Relaxed surfaces of Ba5Sr2O9 (I4/mmm)

Miller indices refer to the conventional cell with roughly a = 3.8 Å, c = 40.9 Å. A slab's termination, or an adsorbate's site, needn't be the most stable one. Unless it was free, the lattice is the bulk crystal's, which may come from another functional.

A (001) slab with H2O added as an adsorbate (20 Ba, 2 H, 37 O and 8 Sr atoms), relaxed in r2SCAN with the first 20 atoms held:
67
Lattice="7.6304 0 0 0 7.6304 0 0 0 34.3771" pbc="T T F"
O 3.809 0.001 6.658
O 7.628 0.001 6.659
O 3.812 3.816 6.658
O 7.623 3.817 6.658
Ba 1.903 1.909 7.497
Ba 5.718 1.909 7.499
Ba 1.903 5.725 7.501
Ba 5.718 5.724 7.499
O 3.812 0.002 8.133
O 7.625 0.002 8.133
O 3.81 3.816 8.133
O 7.628 3.816 8.133
O 1.903 1.906 10.406
O 5.718 1.912 10.403
O 1.903 5.727 10.403
O 5.718 5.722 10.405
Sr 3.807 0.003 10.485
Sr 7.628 0 10.485
Sr 3.814 3.815 10.485
Sr 7.624 3.816 10.485
O 3.807 0.002 13.045
O 3.811 3.815 13.049
O 7.624 3.819 13.045
Ba 1.903 1.91 13.093
Ba 5.718 1.908 13.096
Ba 1.904 5.722 13.093
Ba 5.717 5.724 13.093
O 7.628 7.629 13.052
O 5.721 1.905 15.902
Ba 3.809 3.816 15.926
O 1.904 5.722 15.917
Ba 7.628 7.629 15.916
Ba 3.808 0 15.953
O 1.899 1.91 15.962
Ba 7.627 3.818 15.95
O 5.716 5.727 15.959
O 3.807 0 18.817
Ba 1.899 1.907 18.784
Ba 5.721 1.906 18.761
O 3.811 3.815 18.826
O 7.626 3.818 18.823
Ba 1.9 5.725 18.795
Ba 5.721 5.726 18.777
O -0.001 7.627 18.847
Sr 3.825 0.009 21.383
Sr 7.607 0.012 21.406
O 5.719 1.905 21.408
Sr 3.826 3.807 21.377
Sr 7.609 3.808 21.392
O 1.901 1.903 21.495
O 1.902 5.721 21.478
O 5.725 5.724 21.483
O 3.835 3.796 23.732
O 7.617 3.807 23.744
O 3.822 7.628 23.726
O 7.593 0.041 23.799
Ba 1.912 1.908 24.326
Ba 1.92 5.708 24.335
Ba 5.717 5.723 24.371
Ba 5.675 1.939 24.498
O 0.013 3.792 25.218
O 3.782 3.845 25.206
O 3.816 7.621 25.2
O 0.102 7.502 25.261
H 7.077 0.797 26.665
O 6.496 1.38 27.197
H 7.075 2.053 27.565

A (001) slab with H2O added as an adsorbate (20 Ba, 2 H, 37 O and 8 Sr atoms), relaxed in r2SCAN with the first 20 atoms held:
67
Lattice="7.6304 0 0 0 7.6304 0 0 0 34.3771" pbc="T T F"
O 3.809 0.001 6.658
O 7.628 0.001 6.659
O 3.812 3.816 6.658
O 7.623 3.817 6.658
Ba 1.903 1.909 7.497
Ba 5.718 1.909 7.499
Ba 1.903 5.725 7.501
Ba 5.718 5.724 7.499
O 3.812 0.002 8.133
O 7.625 0.002 8.133
O 3.81 3.816 8.133
O 7.628 3.816 8.133
O 1.903 1.906 10.406
O 5.718 1.912 10.403
O 1.903 5.727 10.403
O 5.718 5.722 10.405
Sr 3.807 0.003 10.485
Sr 7.628 0 10.485
Sr 3.814 3.815 10.485
Sr 7.624 3.816 10.485
O 3.809 0.001 13.045
O 3.811 3.816 13.049
O 7.626 3.818 13.046
O 7.628 0 13.052
Ba 1.904 1.91 13.093
Ba 5.718 1.909 13.096
Ba 1.904 5.723 13.093
Ba 5.717 5.724 13.093
Ba 7.629 0 15.919
O 5.721 1.908 15.906
Ba 3.81 3.818 15.929
Ba 7.629 3.817 15.948
O 1.903 5.724 15.92
Ba 3.81 0 15.95
O 1.903 1.908 15.958
O 5.721 5.724 15.954
O 7.629 0 18.847
Ba 1.902 1.906 18.784
Ba 5.723 1.907 18.763
O 0 3.816 18.823
O 3.81 3.818 18.827
Ba 1.901 5.725 18.794
Ba 5.724 5.725 18.776
O 3.812 7.629 18.818
Sr 3.827 0.007 21.383
Sr 7.61 0.012 21.406
O 5.721 1.907 21.411
Sr 3.829 3.808 21.377
Sr 7.613 3.809 21.392
O 1.904 1.903 21.493
O 1.904 5.722 21.477
O 5.728 5.724 21.48
O 3.835 3.799 23.731
O 7.622 3.809 23.744
O 3.825 7.627 23.726
O 7.599 0.043 23.798
Ba 1.916 1.908 24.326
Ba 1.921 5.71 24.337
Ba 5.72 5.723 24.374
Ba 5.676 1.937 24.49
O 0.015 3.79 25.219
O 3.787 3.847 25.205
O 3.816 7.621 25.199
O 0.095 7.503 25.261
H 7.099 0.844 26.671
O 6.517 1.434 27.191
H 7.082 2.15 27.495

A (001) slab (20 Ba, 36 O and 8 Sr atoms), relaxed in r2SCAN with the first 20 atoms held:
64
Lattice="7.6304 0 0 0 7.6304 0 0 0 34.3771" pbc="T T F"
O 3.809 0.001 6.658
O 7.628 0.001 6.659
O 3.812 3.816 6.658
O 7.623 3.817 6.658
Ba 1.903 1.909 7.497
Ba 5.718 1.909 7.499
Ba 1.903 5.725 7.501
Ba 5.718 5.724 7.499
O 3.812 0.002 8.133
O 7.625 0.002 8.133
O 3.81 3.816 8.133
O 7.628 3.816 8.133
O 1.903 1.906 10.406
O 5.718 1.912 10.403
O 1.903 5.727 10.403
O 5.718 5.722 10.405
Sr 3.807 0.003 10.485
Sr 7.628 0 10.485
Sr 3.814 3.815 10.485
Sr 7.624 3.816 10.485
O 3.809 0.002 13.046
O 7.626 0.001 13.049
O 3.811 3.816 13.048
O 7.625 3.817 13.046
Ba 1.902 1.909 13.093
Ba 5.718 1.908 13.094
Ba 1.903 5.723 13.093
Ba 5.717 5.724 13.093
Ba 3.81 0.001 15.944
Ba 7.626 0.001 15.926
O 1.903 1.91 15.949
O 5.719 1.91 15.922
Ba 3.811 3.816 15.927
Ba 7.626 3.817 15.944
O 1.904 5.725 15.923
O 5.719 5.725 15.948
O 3.81 0.001 18.824
O 7.626 0.001 18.826
Ba 1.902 1.909 18.779
Ba 5.718 1.909 18.777
O 3.811 3.816 18.824
O 7.625 3.816 18.824
Ba 1.903 5.724 18.778
Ba 5.717 5.724 18.779
Sr 3.809 0.002 21.387
Sr 7.625 0.002 21.386
Sr 3.81 3.816 21.386
Sr 7.624 3.818 21.387
O 1.905 1.906 21.474
O 5.719 1.907 21.463
O 1.904 5.722 21.464
O 5.721 5.722 21.471
O 3.811 0 23.738
O 7.627 0 23.737
O 3.811 3.816 23.737
O 7.626 3.816 23.738
Ba 1.903 1.908 24.37
Ba 5.719 1.908 24.373
Ba 1.904 5.723 24.373
Ba 5.719 5.723 24.371
O 3.812 0 25.213
O 7.626 0.001 25.212
O 3.812 3.815 25.213
O 7.626 3.815 25.213
